Relaxed structures: Pbca ZnSb(001) on Pnnm Bi2O2S(110)

2 cells of ZnSb(001) on 2 of Bi2O2S(110), with [010] along [001]; the film is strained by +1.2% and −0.3% in the plane and −0.4% along its normal. The learned potential PET-MAD placed the film on the substrate, for up to three pairs of terminations. DFT then relaxed up to 6 Å on each side of the interface, with the rest of the substrate held and the rest of the film rigid, and the same atoms of each slab alone.

The interface (48 Bi, 48 O, 24 S, 48 Sb and 48 Zn atoms), relaxed in r2SCAN+rVV10:
216
Lattice="7.6712 0 0 0 12.5341 0 0 0 60.48" pbc="T T F"
Bi 3.686 1.405 7.66
Bi 7.522 1.405 7.66
O 1.915 2.753 7.737
O 5.75 2.753 7.737
Bi 1.888 7.724 7.949
Bi 5.724 7.724 7.949
O 3.83 8.953 8.14
O 7.666 8.953 8.14
S 1.978 12.228 8.876
S 5.813 12.228 8.876
S 0.011 5.869 8.998
S 3.847 5.869 8.998
O 3.829 2.366 9.584
O 7.665 2.366 9.584
Bi 1.893 3.642 9.698
Bi 5.729 3.642 9.698
O 1.914 8.573 9.932
O 5.75 8.573 9.932
Bi 3.821 9.74 10.21
Bi 7.657 9.74 10.21
Bi 3.815 0.638 11.146
Bi 7.65 0.638 11.146
O 1.919 1.939 11.475
O 5.755 1.939 11.475
Bi 1.913 6.81 11.6
Bi 5.748 6.81 11.6
O 3.833 8.129 11.819
O 7.669 8.129 11.819
S 0 4.781 12.572
S 3.836 4.781 12.572
S 1.918 11.048 12.572
S 5.753 11.048 12.572
O 0 1.408 13.277
O 3.836 1.408 13.277
Bi 1.918 2.656 13.586
Bi 5.753 2.656 13.586
O 1.918 7.537 13.702
O 5.753 7.537 13.702
Bi 0 8.729 14.185
Bi 3.836 8.729 14.185
Bi 0 12.172 14.641
Bi 3.836 12.172 14.641
O 1.918 0.83 15.124
O 5.753 0.83 15.124
Bi 1.918 5.71 15.239
Bi 5.753 5.71 15.239
O 0 6.959 15.549
O 3.836 6.959 15.549
S 0 3.586 16.253
S 3.836 3.586 16.253
S 1.918 9.853 16.253
S 5.753 9.853 16.253
O 0 0.213 16.958
O 3.836 0.213 16.958
Bi 1.918 1.461 17.268
Bi 5.753 1.461 17.268
O 1.918 6.342 17.383
O 5.753 6.342 17.383
Bi 0 7.534 17.866
Bi 3.836 7.534 17.866
Bi 0 10.976 18.322
Bi 3.836 10.976 18.322
O 1.918 12.168 18.805
O 5.753 12.168 18.805
Bi 1.918 4.515 18.921
Bi 5.753 4.515 18.921
O 0 5.763 19.23
O 3.836 5.763 19.23
S 0 2.39 19.935
S 3.836 2.39 19.935
S 1.918 8.658 19.935
S 5.753 8.658 19.935
O 0 11.552 20.64
O 3.836 11.552 20.64
Bi 1.918 0.266 20.949
Bi 5.753 0.266 20.949
O 1.918 5.146 21.065
O 5.753 5.146 21.065
Bi 0 6.338 21.547
Bi 3.836 6.338 21.547
Bi 0 9.781 22.004
Bi 3.836 9.781 22.004
O 1.918 10.973 22.486
O 5.753 10.973 22.486
Bi 1.918 3.32 22.602
Bi 5.753 3.32 22.602
O 0 4.568 22.912
O 3.836 4.568 22.912
S 3.838 1.203 23.513
S 0.015 1.223 23.566
S 5.721 7.347 23.649
S 1.896 7.294 23.674
O 3.855 10.385 24.314
O 0.013 10.395 24.381
Bi 1.931 11.693 24.604
Bi 5.749 11.708 24.593
O 1.891 4.003 24.718
O 5.734 3.993 24.772
Bi 0.099 5.334 25.042
Bi 3.816 5.282 25.063
Bi 3.875 8.784 25.881
Bi 0.026 8.822 25.987
O 1.99 9.888 26.222
O 5.741 9.969 26.227
Bi 5.719 2.424 26.47
Bi 1.85 2.315 26.561
O 3.754 3.531 26.63
O 0.007 3.612 26.681
S 3.831 12.495 27.065
S 0.104 0.034 27.226
S 1.86 6.175 27.344
S 5.587 6.292 27.421
O 7.652 9.581 28.008
O 4.003 9.328 28.128
Bi 5.809 10.785 28.31
Bi 1.954 10.858 28.291
O 5.723 3.315 28.41
O 1.824 3.103 28.651
Bi 3.762 4.544 28.664
Bi 7.592 4.593 28.668
Zn 4.671 7.75 29.054
Zn 1.517 2.379 30.547
Sb 6.734 1.463 30.62
Sb 6.691 7.892 30.735
Sb 3.012 0.17 30.808
Sb 3.297 6.706 31.132
Zn 1.45 8.627 31.113
Zn 5.292 12.047 31.778
Sb 1.544 4.709 32.207
Zn 6.592 5.787 32.344
Sb 5.55 3.338 32.366
Sb 1.605 10.968 32.506
Zn 3.121 2.35 32.628
Sb 5.62 9.63 32.631
Zn 7.405 0.268 32.923
Zn 3.298 8.58 33.003
Zn 3.015 5.245 34.491
Zn 6.873 2.684 34.553
Zn 3.077 11.527 34.617
Sb 1.655 1.503 34.715
Sb 5.445 6.389 34.737
Zn 6.933 8.851 34.704
Sb 5.433 0.176 34.816
Sb 1.6 7.736 34.816
Sb 2.877 3.302 36.513
Sb 6.739 4.621 36.513
Sb 2.877 9.569 36.513
Sb 6.739 10.889 36.513
Zn 5.274 2.172 36.663
Zn 1.451 5.76 36.652
Zn 5.274 8.439 36.663
Zn 1.451 12.027 36.652
Zn 1.449 2.626 38.647
Zn 5.278 5.307 38.642
Zn 1.449 8.893 38.647
Zn 5.278 11.574 38.642
Sb 2.876 0.165 38.789
Sb 6.736 1.491 38.794
Sb 2.876 6.432 38.789
Sb 6.736 7.758 38.794
Sb 5.455 3.289 40.546
Sb 1.644 4.612 40.545
Sb 5.455 9.556 40.546
Sb 1.644 10.879 40.545
Zn 3.071 2.151 40.689
Zn 6.919 5.741 40.695
Zn 3.071 8.418 40.689
Zn 6.919 12.008 40.695
Zn 6.917 2.607 42.676
Zn 3.071 5.286 42.677
Zn 6.917 8.874 42.676
Zn 3.071 11.553 42.677
Sb 5.456 0.154 42.828
Sb 1.645 1.483 42.825
Sb 5.456 6.421 42.828
Sb 1.645 7.75 42.825
Sb 2.877 3.302 44.58
Sb 6.739 4.621 44.579
Sb 2.877 9.569 44.58
Sb 6.739 10.889 44.579
Zn 5.274 2.172 44.729
Zn 1.451 5.76 44.719
Zn 5.274 8.439 44.729
Zn 1.451 12.027 44.719
Zn 1.449 2.626 46.713
Zn 5.278 5.307 46.708
Zn 1.449 8.893 46.713
Zn 5.278 11.574 46.708
Sb 2.876 0.165 46.856
Sb 6.736 1.491 46.86
Sb 2.876 6.432 46.856
Sb 6.736 7.758 46.86
Sb 5.469 3.335 48.597
Sb 1.629 4.587 48.604
Sb 5.469 9.602 48.597
Sb 1.629 10.854 48.604
Zn 3.108 2.089 48.779
Zn 6.941 5.837 48.776
Zn 3.108 8.356 48.779
Zn 6.941 12.104 48.776
Zn 7.258 3.078 50.584
Zn 3.421 4.852 50.585
Zn 7.258 9.345 50.584
Zn 3.421 11.12 50.585
Sb 5.474 0.151 50.878
Sb 1.637 1.507 50.88
Sb 5.474 6.418 50.878
Sb 1.637 7.774 50.88
Zn 5.071 2.616 51.776
Zn 1.234 5.312 51.781
Zn 5.071 8.883 51.776
Zn 1.234 11.579 51.781
Sb 2.783 3.282 52.755
Sb 6.618 4.644 52.759
Sb 2.783 9.549 52.755
Sb 6.618 10.911 52.759

The strained slab of Pbca ZnSb(001) alone (48 Sb and 48 Zn atoms), relaxed in r2SCAN+rVV10:
96
Lattice="7.6712 0 0 0 12.5341 0 0 0 35.84" pbc="T T F"
Sb 2.769 0.118 6.848
Sb 6.602 1.539 6.846
Sb 2.767 6.386 6.846
Sb 6.603 7.806 6.844
Zn 1.24 2.181 7.771
Zn 5.075 5.744 7.778
Zn 1.239 8.448 7.774
Zn 5.076 12.012 7.783
Sb 5.436 3.284 8.731
Sb 1.599 4.641 8.73
Sb 5.436 9.549 8.732
Sb 1.597 10.909 8.731
Zn 3.384 1.696 9.007
Zn 7.219 6.233 9.008
Zn 3.384 7.962 9.006
Zn 7.221 12.505 9.011
Zn 6.891 2.7 10.82
Zn 3.063 5.221 10.814
Zn 6.891 8.967 10.82
Zn 3.063 11.487 10.814
Sb 5.422 0.182 11.029
Sb 1.583 1.469 11.02
Sb 5.423 6.449 11.029
Sb 1.583 7.736 11.019
Sb 2.856 3.3 12.749
Sb 6.718 4.62 12.748
Sb 2.856 9.567 12.749
Sb 6.718 10.887 12.748
Zn 5.253 2.17 12.898
Zn 1.43 5.758 12.888
Zn 5.253 8.437 12.898
Zn 1.43 12.025 12.888
Zn 1.429 2.624 14.883
Zn 5.258 5.305 14.878
Zn 1.429 8.891 14.883
Zn 5.258 11.572 14.878
Sb 2.856 0.163 15.025
Sb 6.715 1.489 15.029
Sb 2.856 6.43 15.025
Sb 6.715 7.756 15.029
Sb 5.434 3.287 16.781
Sb 1.624 4.609 16.78
Sb 5.434 9.554 16.781
Sb 1.624 10.877 16.78
Zn 3.051 2.149 16.925
Zn 6.898 5.739 16.93
Zn 3.051 8.416 16.925
Zn 6.898 12.006 16.93
Zn 6.897 2.605 18.912
Zn 3.05 5.284 18.912
Zn 6.897 8.872 18.912
Zn 3.05 11.551 18.912
Sb 5.435 0.152 19.064
Sb 1.624 1.481 19.06
Sb 5.435 6.419 19.064
Sb 1.624 7.748 19.06
Sb 2.856 3.3 20.815
Sb 6.718 4.62 20.815
Sb 2.856 9.567 20.815
Sb 6.718 10.887 20.815
Zn 5.253 2.17 20.965
Zn 1.43 5.758 20.954
Zn 5.253 8.437 20.965
Zn 1.43 12.025 20.954
Zn 1.429 2.624 22.949
Zn 5.258 5.305 22.944
Zn 1.429 8.891 22.949
Zn 5.258 11.572 22.944
Sb 2.856 0.163 23.091
Sb 6.715 1.489 23.095
Sb 2.856 6.43 23.091
Sb 6.715 7.756 23.095
Sb 5.448 3.333 24.833
Sb 1.609 4.585 24.839
Sb 5.448 9.6 24.833
Sb 1.609 10.852 24.839
Zn 3.088 2.087 25.014
Zn 6.92 5.835 25.012
Zn 3.088 8.354 25.014
Zn 6.92 12.102 25.012
Zn 7.237 3.076 26.82
Zn 3.4 4.85 26.821
Zn 7.237 9.343 26.82
Zn 3.4 11.117 26.821
Sb 5.454 0.149 27.114
Sb 1.617 1.505 27.115
Sb 5.454 6.416 27.114
Sb 1.617 7.772 27.115
Zn 5.051 2.614 28.011
Zn 1.214 5.31 28.016
Zn 5.051 8.881 28.011
Zn 1.214 11.577 28.016
Sb 2.762 3.28 28.99
Sb 6.597 4.642 28.994
Sb 2.762 9.547 28.99
Sb 6.597 10.909 28.994
